Relaxed structures: P63/mmc Zr2InN(0001) on Fm-3m ScB12(111)

7 cells of Zr2InN(0001) on 3 of ScB12(111), with [1-540] along [1-21]; the film is strained by +4.2% and +4.2% in the plane and −3.0% along its normal. The learned potential PET-MAD placed the film on the substrate, for up to three pairs of terminations. DFT then relaxed up to 6 Å on each side of the interface, with the rest of the substrate held and the rest of the film rigid, and the same atoms of each slab alone.

The interface (108 B, 14 In, 14 N, 9 Sc and 28 Zr atoms), relaxed in r2SCAN+rVV10:
173
Lattice="0 9.061 0 -7.8471 -4.5305 0 0 0 38.4" pbc="T T F"
B -6.025 -2.553 6.565
B -4.431 -2.547 6.556
B -7.836 0.598 6.559
B -2.605 0.598 6.559
B -7.046 1.983 6.556
B -3.41 1.978 6.565
B -1.815 1.983 6.556
B -5.22 5.128 6.559
B -0.794 6.508 6.565
Sc -5.238 -0.001 7.29
Sc -0.006 -0.001 7.29
Sc -2.622 4.53 7.29
B -6.985 -2.005 7.788
B -3.481 -2.002 7.789
B -7.843 -0.507 7.782
B -2.611 -0.507 7.782
B -6.097 2.529 7.789
B -4.369 2.526 7.788
B -0.865 2.529 7.789
B -5.227 4.023 7.782
B -1.753 7.056 7.788
B -6.966 -3.047 9.236
B -6.077 -1.516 9.246
B -4.388 -1.514 9.245
B -6.96 0.02 9.237
B -3.503 0.02 9.234
B -1.729 0.02 9.237
B -6.117 1.485 9.236
B -4.35 1.483 9.236
B -0.885 1.485 9.236
B -7.003 3.016 9.245
B -3.462 3.015 9.246
B -1.772 3.016 9.245
B -6.119 4.551 9.234
B -4.345 4.551 9.237
B -0.888 4.551 9.234
B -3.501 6.015 9.236
B -1.735 6.014 9.236
B -0.846 7.545 9.246
B -7.846 -2.53 10.679
B -6.965 -0.997 10.682
B -3.499 -0.999 10.681
B -1.733 -0.997 10.682
B -5.23 2 10.679
B -6.114 3.532 10.681
B -4.349 3.534 10.682
B -0.883 3.532 10.681
B -2.615 6.53 10.679
Sc -5.231 -3.02 11.359
Sc -2.616 1.51 11.359
Sc 0 6.041 11.359
B -6.117 -0.511 12.048
B -4.345 -0.512 12.048
B -0.886 -0.512 12.048
B -5.231 1.023 12.048
B 0 1.023 12.048
B -6.961 4.019 12.048
B -3.502 4.019 12.048
B -1.73 4.019 12.048
B -2.616 5.554 12.048
B -6.961 -2.996 13.495
B -6.117 -1.535 13.495
B -4.345 -1.535 13.495
B -7.003 0 13.495
B -3.459 0 13.495
B -1.772 0 13.495
B -6.117 1.535 13.495
B -4.345 1.535 13.495
B -0.886 1.535 13.495
B -6.961 2.996 13.495
B -3.502 2.996 13.495
B -1.73 2.996 13.495
B -6.075 4.53 13.495
B -4.388 4.531 13.495
B -0.844 4.53 13.495
B -3.502 6.065 13.495
B -1.73 6.065 13.495
B -0.886 7.526 13.495
B -5.185 -1.023 14.903
B -4.369 0.524 14.92
B -2.648 3.504 14.929
B -1.75 5.044 14.905
B -3.498 5.052 14.91
B -6.939 -3.988 14.983
B -6.158 0.443 14.954
B -0.876 0.519 14.991
B -7.808 3.512 14.98
Sc -7.826 -1.511 15.557
Sc -2.663 -1.497 15.679
Sc -5.153 3.001 15.689
B -5.109 -1.991 16.247
B -0.921 5.596 16.245
B -3.485 0.953 16.271
B -2.714 2.52 16.313
B -4.284 5.556 16.287
B -6.095 -3.443 16.395
B -7.056 0.808 16.382
B -1.7 1.016 16.429
B -7.797 2.516 16.395
B -0.698 4.476 17.514
B -6.029 -1.559 17.619
B -1.616 2.992 17.55
B -4.273 4.492 17.624
B -4.254 -1.551 17.742
B -6.039 1.524 17.658
B -4.313 1.531 17.716
B -3.464 -0.044 17.774
B -6.863 3.067 17.833
B -6.017 4.538 17.849
B -3.414 5.942 17.847
B -1.64 5.982 17.77
B -3.382 3.038 17.889
B -6.853 -3.013 17.972
B -6.838 -0.022 17.985
B -1.674 0.019 18.003
B -0.838 1.514 17.979
B -0.714 7.533 18.009
Zr -2.416 7.162 19.621
Zr -7.78 -4.232 19.778
Zr -5.668 -1.337 19.828
Zr -3.18 1.268 19.821
Zr -1.05 3.761 19.76
Zr -6.82 1.724 19.877
Zr -4.443 4.43 19.851
N -7.473 -2.094 21.044
N -5.174 0.575 21.044
N -1.833 -0.128 21.089
N -2.926 3.168 21.105
N -6.315 3.706 21.085
N -0.782 5.705 21.054
N -4.138 6.348 21.064
Zr -5.98 -3.364 22.229
Zr -3.724 -0.751 22.201
Zr -1.447 1.83 22.199
Zr -4.82 2.468 22.21
Zr -2.575 5.08 22.199
Zr -0.394 7.623 22.22
Zr -7.058 -0.143 22.254
In -7.823 -3.996 24.627
In -5.581 -1.408 24.627
In -3.339 1.181 24.627
In -6.702 1.829 24.627
In -1.097 3.77 24.627
In -4.46 4.417 24.627
In -2.218 7.006 24.627
Zr -5.956 -3.348 27.043
Zr -3.714 -0.76 27.043
Zr -7.077 -0.112 27.043
Zr -1.472 1.829 27.043
Zr -4.835 2.476 27.043
Zr -2.593 5.065 27.043
Zr -0.351 7.654 27.043
N -7.452 -2.054 28.237
N -1.847 -0.112 28.237
N -5.21 0.535 28.237
N -2.968 3.124 28.237
N -6.331 3.771 28.237
N -0.726 5.713 28.237
N -4.089 6.36 28.237
Zr -7.828 -3.996 29.404
Zr -5.586 -1.407 29.404
Zr -3.344 1.182 29.404
Zr -6.707 1.829 29.404
Zr -1.101 3.771 29.404
Zr -4.465 4.418 29.404
Zr -2.223 7.007 29.404
In -5.957 -3.356 31.846
In -3.715 -0.767 31.846
In -7.078 -0.12 31.846
In -1.473 1.821 31.846
In -4.836 2.469 31.846
In -2.594 5.058 31.846
In -0.352 7.646 31.846

The strained slab of P63/mmc Zr2InN(0001) alone (14 In, 14 N and 28 Zr atoms), relaxed in r2SCAN+rVV10:
56
Lattice="0 9.061 0 -7.8471 -4.5305 0 0 0 25.6" pbc="T T F"
Zr -7.692 -4.131 6.819
Zr -5.45 -1.542 6.819
Zr -3.208 1.047 6.819
Zr -6.571 1.694 6.819
Zr -0.966 3.636 6.819
Zr -4.329 4.283 6.819
Zr -2.087 6.872 6.819
N -7.304 -2.184 8.003
N -1.7 -0.242 8.003
N -5.063 0.405 8.003
N -2.821 2.994 8.003
N -6.184 3.641 8.003
N -0.578 5.583 8.003
N -3.942 6.23 8.003
Zr -3.566 -0.889 9.167
Zr -6.929 -0.242 9.167
Zr -1.324 1.7 9.167
Zr -4.687 2.347 9.167
Zr -2.445 4.936 9.167
Zr -5.808 5.583 9.167
Zr -0.203 7.525 9.167
In -7.675 -4.129 11.591
In -5.433 -1.54 11.591
In -3.191 1.049 11.591
In -6.554 1.696 11.591
In -0.949 3.638 11.591
In -4.312 4.285 11.591
In -2.07 6.874 11.591
Zr -3.566 -0.892 14.007
Zr -6.929 -0.245 14.007
Zr -1.324 1.697 14.007
Zr -4.687 2.344 14.007
Zr -2.445 4.933 14.007
Zr -5.808 5.58 14.007
Zr -0.203 7.522 14.007
N -7.304 -2.186 15.202
N -1.699 -0.244 15.202
N -5.062 0.403 15.202
N -2.82 2.992 15.202
N -6.183 3.639 15.202
N -0.578 5.581 15.202
N -3.941 6.228 15.202
Zr -7.679 -4.128 16.369
Zr -5.437 -1.54 16.369
Zr -3.195 1.049 16.369
Zr -6.558 1.697 16.369
Zr -0.953 3.638 16.369
Zr -4.316 4.285 16.369
Zr -2.074 6.874 16.369
In -3.567 -0.9 18.811
In -6.93 -0.252 18.811
In -1.325 1.689 18.811
In -4.688 2.336 18.811
In -2.446 4.925 18.811
In -5.809 5.572 18.811
In -0.204 7.514 18.811

The interface (108 B, 14 In, 14 N, 9 Sc and 28 Zr atoms), relaxed in r2SCAN+rVV10:
173
Lattice="0 9.061 0 -7.8471 -4.5305 0 0 0 40.32" pbc="T T F"
B -7.326 -3.24 7.404
B -3.848 -0.215 7.4
B -4.71 1.291 7.404
B -6.464 4.315 7.4
B -1.232 4.315 7.4
B -2.094 5.821 7.404
B -4.644 -1.71 7.727
B -6.412 1.319 7.704
B -1.181 1.319 7.704
B -7.26 2.821 7.727
B -2.028 2.821 7.727
B -3.796 5.85 7.704
B -6.408 -1.842 7.775
B -7.407 -0.118 7.76
B -2.176 -0.118 7.76
B -3.792 2.688 7.775
B -4.791 4.413 7.76
B -1.176 7.219 7.775
B -7.804 -2.543 9.021
B -3.474 -0.929 9.027
B -5.189 1.988 9.021
B -6.09 3.602 9.027
B -0.858 3.602 9.027
B -2.573 6.518 9.021
B -6.977 -1.014 9.159
B -4.362 3.516 9.159
B -1.746 8.047 9.159
Sc -2.629 1.498 9.879
Sc -5.245 6.028 9.879
Sc -0.014 6.028 9.879
B -7.844 -3.502 10.439
B -4.333 -0.486 10.441
B -5.228 1.028 10.439
B -6.949 4.044 10.441
B -1.717 4.044 10.441
B -2.613 5.559 10.439
B -6.098 -0.507 10.487
B -3.482 4.024 10.487
B -0.867 8.554 10.487
B -6.961 -2.996 11.902
B -6.117 -1.535 11.902
B -4.345 -1.535 11.902
B -7.003 0 11.902
B -3.459 0 11.902
B -1.772 0 11.902
B -6.117 1.535 11.902
B -4.345 1.535 11.902
B -0.886 1.535 11.902
B -6.961 2.996 11.902
B -3.502 2.996 11.902
B -1.73 2.996 11.902
B -6.075 4.53 11.902
B -4.388 4.531 11.902
B -0.844 4.53 11.902
B -3.502 6.065 11.902
B -1.73 6.065 11.902
B -0.886 7.526 11.902
B -6.961 -4.019 13.349
B -5.231 -1.023 13.349
B -6.117 0.511 13.349
B -4.345 0.512 13.349
B -0.886 0.512 13.349
B -2.616 3.508 13.349
B -3.502 5.042 13.349
B -1.73 5.042 13.349
B 0 8.038 13.349
Sc -2.616 -1.51 14.038
Sc -5.231 3.02 14.038
Sc 0 3.02 14.038
B -5.296 -2.006 14.661
B -6.075 5.479 14.658
B -4.324 5.588 14.655
B -1.788 0.912 14.755
B -6.904 1.083 14.786
B -3.547 1.092 14.756
B -2.51 2.528 14.757
B -0.84 5.438 14.79
B -0.097 7.074 14.791
B -6.994 -2.982 16.004
B -4.328 -1.5 16.02
B -4.377 4.504 16.011
B -6.121 -1.453 16.105
B -3.429 -0.057 16.058
B -0.848 1.599 16.053
B -3.572 3.005 16.057
B -6.139 4.495 16.104
B -3.437 6.042 16.093
B -7.047 -0.021 16.199
B -6.919 2.981 16.203
B -1.732 6.122 16.19
B -6.033 1.442 16.32
B -0.975 4.513 16.327
B -0.841 7.656 16.326
B -1.672 0.111 16.411
B -4.306 1.401 16.406
B -1.875 3.035 16.412
B -6.118 -2.537 17.467
B -4.365 -2.497 17.469
B -5.206 5.03 17.47
B -2.968 0.553 17.628
B -1.607 1.684 17.628
B -3.267 2.301 17.629
B -6.884 1.952 17.771
B -0.098 4.99 17.774
B -0.864 6.653 17.77
Sc -5.335 -0.244 18.137
Sc -7.581 4.571 18.131
Sc -2.773 4.75 18.132
B -7.034 -2.006 18.706
B -3.444 -1.961 18.702
B -5.213 3.972 18.712
B -2.957 -0.414 19.121
B -0.775 2.179 19.123
B -5.856 2.365 19.142
B -4.113 2.767 19.12
B -0.25 3.891 19.146
B -1.738 7.331 19.143
Zr -0.01 6.039 20.453
Zr -1.233 0.203 20.89
Zr -4.452 0.965 20.885
Zr -2.172 3.364 20.889
Zr -6.82 -1.73 21.001
Zr -5.559 4.023 21.007
Zr -3.32 6.769 21.007
N -6.364 0.273 22.111
N -7.513 3.417 22.101
N -1.815 5.381 22.102
N -5.226 6.04 22.105
N -2.957 -0.428 22.244
N -0.763 2.186 22.242
N -4.13 2.775 22.241
Zr -7.101 -3.647 23.306
Zr -4.838 -1.078 23.306
Zr -2.611 1.517 23.311
Zr -6.025 2.143 23.293
Zr -0.363 4.158 23.291
Zr -3.732 4.736 23.306
Zr -1.448 7.309 23.293
In -6.723 -1.722 25.719
In -1.118 0.22 25.719
In -4.481 0.867 25.719
In -7.844 1.514 25.719
In -2.239 3.456 25.719
In -5.602 4.103 25.719
In -3.36 6.692 25.719
Zr -7.098 -3.663 28.135
Zr -4.856 -1.074 28.135
Zr -2.614 1.515 28.135
Zr -5.977 2.162 28.135
Zr -0.372 4.104 28.135
Zr -3.735 4.751 28.135
Zr -1.493 7.34 28.135
N -5.231 -3.015 29.329
N -2.989 -0.426 29.329
N -6.351 0.221 29.329
N -0.746 2.163 29.329
N -4.109 2.81 29.329
N -7.473 3.457 29.329
N -1.867 5.399 29.329
Zr -6.727 -1.722 30.496
Zr -1.122 0.22 30.496
Zr -4.485 0.867 30.496
Zr -2.243 3.456 30.496
Zr -5.606 4.103 30.496
Zr -0.001 6.045 30.496
Zr -3.364 6.692 30.496
In -7.099 -3.671 32.938
In -4.857 -1.082 32.938
In -2.615 1.507 32.938
In -5.978 2.154 32.938
In -0.373 4.096 32.938
In -3.736 4.743 32.938
In -1.494 7.332 32.938
